Relaxed surfaces of KAg2Au3 (P6/mmm)

Miller indices refer to the conventional cell with roughly a = 5.6 Å, c = 4.6 Å. A slab's termination, or an adsorbate's site, needn't be the most stable one. Unless it was free, the lattice is the bulk crystal's, which may come from another functional.

A (10-11) slab (6 Ag, 9 Au and 3 K atoms), relaxed in RPBE with the first 6 atoms held:
18
Lattice="5.8585 0 0 2.9293 6.8957 0 0 0 24.7228" pbc="T T F"
Ag 2.929 1.918 11.216
Au 2.929 4.744 11.789
Ag 5.859 0.674 12.361
Au 1.465 2.878 13.507
Au 4.394 2.878 13.507
K 5.859 6.325 13.507
Ag 5.859 5.872 7.772
Au 2.929 1.773 8.45
Ag 2.929 4.543 8.664
K 5.859 3.089 9.834
Au 4.397 6.577 10.085
Au 7.32 6.577 10.085
Ag 2.929 5.041 14.655
Au 5.859 1.112 15.27
Ag 5.859 3.906 15.805
Au 4.45 6.153 16.752
Au 7.267 6.153 16.752
K 2.929 2.459 17.168

A (10-11) slab with CO added as an adsorbate (6 Ag, 9 Au, 1 C, 3 K and 1 O atoms), relaxed in RPBE with the first 12 atoms held:
20
Lattice="5.8585 0 0 2.9293 6.8957 0 0 0 24.7228" pbc="T T F"
K 2.929 2.459 6.305
Au 4.45 6.153 6.721
Au 7.267 6.153 6.721
Ag 5.859 3.906 7.668
Au 5.859 1.112 8.203
Ag 2.929 5.041 8.818
Au 1.465 2.878 9.966
Au 4.394 2.878 9.966
K 5.859 6.325 9.966
Ag 5.859 0.674 11.111
Au 2.929 4.744 11.684
Ag 2.929 1.918 12.257
Au 4.396 6.585 13.418
Au 7.321 6.585 13.418
K 5.859 3.138 13.587
Ag 2.929 4.558 14.781
Au 2.929 1.824 15.023
Ag 5.859 5.962 15.742
C 5.859 5.045 17.632
O 5.859 4.318 18.519

A (10-11) slab with CO added as an adsorbate (6 Ag, 9 Au, 1 C, 3 K and 1 O atoms), relaxed in RPBE with the first 12 atoms held:
20
Lattice="5.8585 0 0 2.9293 6.8957 0 0 0 24.7228" pbc="T T F"
Ag 5.859 5.872 6.522
Au 2.929 1.773 7.2
Ag 2.929 4.543 7.414
K 5.859 3.089 8.584
Au 4.397 6.577 8.835
Au 7.32 6.577 8.835
Ag 2.929 1.918 9.966
Au 2.929 4.744 10.539
Ag 5.859 0.674 11.111
Au 1.465 2.878 12.257
Au 4.394 2.878 12.257
K 5.859 6.325 12.257
Ag 2.929 4.974 13.496
Au 5.86 1.017 13.976
Ag 5.858 3.894 14.496
Au 4.303 6.101 15.7
Au 7.417 6.11 15.702
K 2.929 2.465 16.121
C 5.861 5.8 17.05
O 5.86 5.434 18.187
